Relaxed structures from a DFT study of these cases:
- the reaction MoF6 → MoF5* + F* at a full inhibitor layer of acetylacetone (enol) (bound by Hacac → C5H7O2* + H*; 0.7 per nm²) on amorphous SiO2 with 4.1 OH per nm²
- the reaction [C5H7O2]* + MoF6 → F* + [C5H7O2]MoF5* at a full inhibitor layer of acetylacetone (enol) (bound by Hacac → C5H7O2* + H*; 0.7 per nm²) on amorphous SiO2 with 4.1 OH per nm²
- the reaction O-H* + MoF6 → O-MoF5* + HF at a full inhibitor layer of acetylacetone (enol) (bound by Hacac → C5H7O2* + H*; 0.7 per nm²) on amorphous SiO2 with 4.1 OH per nm²
- MoF6 adsorbed on a full inhibitor layer of acetylacetone (enol) (bound by Hacac → C5H7O2* + H*; 0.7 per nm²) on amorphous SiO2 with 4.1 OH per nm²

They can include metastable forms and reference structures, such as a clean host or a free molecule. Learned potentials proposed many of the starting structures, and made any amorphous part.

A slab (C5F6H20MoO62Si29), relaxed in r2SCAN+rVV10 with the first 34 atoms held:
123
Lattice="12.0481 0 0 -0.1842 12.0409 0 0 0 27.5" pbc="T T F"
H 6.495 8.504 6
H 1.397 2.37 6.221
H 5.891 4.253 6.189
H 11.44 11.547 6.235
O 0.269 11.591 6.618
O 0.771 2.226 6.933
O 8.161 3.645 7.092
H 10.633 4.226 7.212
Si 6.606 3.958 7.436
Si 6.571 8.685 7.449
Si 0.771 0.764 7.654
O 7.192 10.182 7.743
H 2.94 4.14 7.884
Si 9.444 3.98 8.027
O 5.941 2.668 8.148
O 7.549 7.546 8.092
O 5.076 8.57 8.086
O 2.237 0.405 8.21
O 6.488 5.182 8.481
O 9.145 0.083 8.704
O 11.695 0.874 8.784
O 9.067 5.368 8.81
O 3.884 10.753 8.875
O 9.703 2.679 8.951
Si 7.654 6.183 8.968
Si 7.948 10.878 9
Si 3.326 0.06 9.347
Si 10.2 1.178 9.301
Si 4.285 9.267 9.312
O 8.806 9.659 9.647
O 2.968 8.441 9.835
O 6.863 11.426 10.101
O 5.329 9.28 10.562
O 2.308 11.819 10.685
Si 2.932 4.271 9.33
O 4.447 1.182 9.648
Si 5.312 2.543 9.641
O 2.737 5.839 9.614
O 1.766 3.377 10.016
O 4.343 3.787 9.961
O 7.318 6.422 10.528
Si 2.899 7.045 10.652
O 6.484 2.627 10.754
O 10.305 1.111 10.914
Si 9.189 9.478 11.235
O 11.678 3.298 11.448
O 4.319 6.976 11.444
Si 1.249 3.22 11.548
O 8.96 3.222 11.683
O 1.673 7.005 11.699
O 9.019 7.95 11.704
O 10.646 9.987 11.666
Si 7.073 11.502 11.705
Si 10.385 2.436 11.865
Si 7.544 2.469 11.949
Si 5.035 8.368 11.896
Si 7.691 7.061 11.953
Si 1.952 0.23 12.134
O 7.89 0.891 12.092
O 8.123 10.347 12.099
O 1.846 1.851 12.187
O 1.78 4.455 12.436
O 6.469 7.977 12.523
O 0.293 11.736 12.462
O 5.805 11.314 12.691
O 3.991 9.143 12.849
Si 1.511 5.967 12.945
Si 11.235 10.698 13.006
O 8.014 5.948 13.079
O 2.786 11.599 13.2
O 10.594 2.062 13.411
O 6.977 2.883 13.411
O -0.008 6.112 13.485
O 10.061 11.533 13.793
Si 3.327 10.22 13.87
O 11.845 9.611 13.999
O 2.608 6.235 14.1
H 7.86 10.334 14.261
Si 5.866 11.336 14.343
Si 10.128 0.958 14.491
H 2.704 7.118 14.468
Si 8.487 6.105 14.614
O 2.153 9.458 14.637
O 9.85 6.955 14.718
O 6.057 0.837 14.847
Si 7.155 2.005 14.772
O 8.625 1.367 14.949
Si 11.403 6.52 14.912
O 7.165 10.548 14.892
O 4.508 10.665 14.886
O 8.711 4.653 15.325
F 7.345 6.848 15.402
Si 0.701 9.242 15.371
O 0.195 7.704 15.588
H 9.623 4.548 15.672
O 11.084 1.037 15.791
F 1.945 4.044 15.947
O 11.308 5.217 15.896
H 11.594 0.234 15.959
O 6.806 3.013 16.033
H 7.449 3.763 16.025
H 0.068 4.732 16.107
O 11.798 10.356 16.31
H 5.522 3.394 16.364
O 4.535 3.704 16.653
F 3.376 6.074 16.847
O 1.758 9.005 16.909
H 9.317 10.484 17.119
Mo 3.069 4.34 17.407
C 11.357 10.105 17.538
H 10.167 11.841 17.831
C 10.065 10.753 17.87
F 2.542 2.704 18.084
C 1.306 8.878 18.086
F 1.521 5.05 18.226
C 0.01 9.329 18.42
H 3.232 8.34 18.79
H 9.72 10.458 18.858
F 3.909 4.716 19.01
H 1.948 7.178 19.121
C 2.192 8.246 19.094
H 11.668 9.164 19.413
H 2.031 8.653 20.091

A slab (C5H20O62Si29), relaxed in r2SCAN+rVV10 with the first 34 atoms held:
116
Lattice="12.0481 0 0 -0.1842 12.0409 0 0 0 27.5" pbc="T T F"
H 6.495 8.504 6
H 1.397 2.37 6.221
H 5.891 4.253 6.189
H 11.44 11.547 6.235
O 0.269 11.591 6.618
O 0.771 2.226 6.933
O 8.161 3.645 7.092
H 10.633 4.226 7.212
Si 6.606 3.958 7.436
Si 6.571 8.685 7.449
Si 0.771 0.764 7.654
O 7.192 10.182 7.743
H 2.94 4.14 7.884
Si 9.444 3.98 8.027
O 5.941 2.668 8.148
O 7.549 7.546 8.092
O 5.076 8.57 8.086
O 2.237 0.405 8.21
O 6.488 5.182 8.481
O 9.145 0.083 8.704
O 11.695 0.874 8.784
O 9.067 5.368 8.81
O 3.884 10.753 8.875
O 9.703 2.679 8.951
Si 7.654 6.183 8.968
Si 7.948 10.878 9
Si 3.326 0.06 9.347
Si 10.2 1.178 9.301
Si 4.285 9.267 9.312
O 8.806 9.659 9.647
O 2.968 8.441 9.835
O 6.863 11.426 10.101
O 5.329 9.28 10.562
O 2.308 11.819 10.685
Si 2.937 4.266 9.333
Si 5.321 2.543 9.649
O 2.719 5.834 9.61
O 4.445 1.185 9.651
O 1.786 3.367 10.044
O 4.354 3.793 9.958
O 7.352 6.405 10.544
Si 2.907 7.038 10.646
O 6.484 2.621 10.775
O 10.292 1.117 10.914
Si 9.17 9.488 11.23
O 4.345 6.95 11.404
O 11.719 3.253 11.5
Si 1.294 3.205 11.584
O 10.63 10.03 11.609
O 8.961 3.215 11.707
O 1.705 6.992 11.723
O 9.04 7.961 11.699
Si 7.055 11.501 11.706
Si 10.387 2.43 11.88
Si 5.05 8.341 11.875
Si 7.542 2.457 11.982
Si 7.725 7.055 11.968
Si 1.928 0.226 12.121
O 7.893 0.877 12.093
O 8.102 10.342 12.101
O 1.945 1.854 12.229
O 0.188 11.916 12.323
O 1.812 4.445 12.475
O 6.483 7.969 12.512
O 5.762 11.328 12.665
O 4.002 9.103 12.825
Si 11.216 10.814 12.893
Si 1.557 5.963 12.979
O 8.073 6.031 13.161
O 2.585 11.43 13.226
O 10.572 2.06 13.438
O 6.985 2.844 13.45
O 0.045 6.097 13.547
O -0.033 9.793 13.823
O 10.049 11.54 13.772
Si 3.246 10.081 13.875
O 2.638 6.259 14.143
Si 5.78 11.306 14.317
H 7.859 10.477 14.396
Si 10.073 0.951 14.494
H 2.646 7.173 14.465
O 2.185 9.157 14.644
Si 8.475 6.372 14.707
O 9.954 7.049 14.736
Si 7.113 1.987 14.843
O 7.008 10.365 14.839
O 6.034 0.78 14.858
O 4.417 10.638 14.856
O 8.566 1.24 14.952
Si 11.475 6.576 14.961
H 7.098 8.158 15.004
Si 0.6 9.32 15.246
O 7.404 7.343 15.421
O 8.539 4.988 15.57
O 0.348 7.741 15.601
H 11.923 0.942 15.74
O 10.974 1.023 15.849
H 9.425 4.788 15.907
O 11.355 5.318 16.007
O 10.935 9.674 15.979
O 6.821 2.927 16.106
H 7.299 3.775 16.077
H 0.096 4.802 16.188
O 1.245 10.359 16.456
H 8.644 9.282 16.967
H 8.716 11.04 17
C 10.599 10.107 17.119
C 9.147 10.129 17.432
C 0.805 10.755 17.632
H 2.539 0.135 17.879
C 11.555 10.604 18.031
H 8.967 10.15 18.506
C 1.855 11.399 18.461
H 2.621 10.659 18.704
H 11.243 10.967 18.998
H 1.448 11.82 19.377
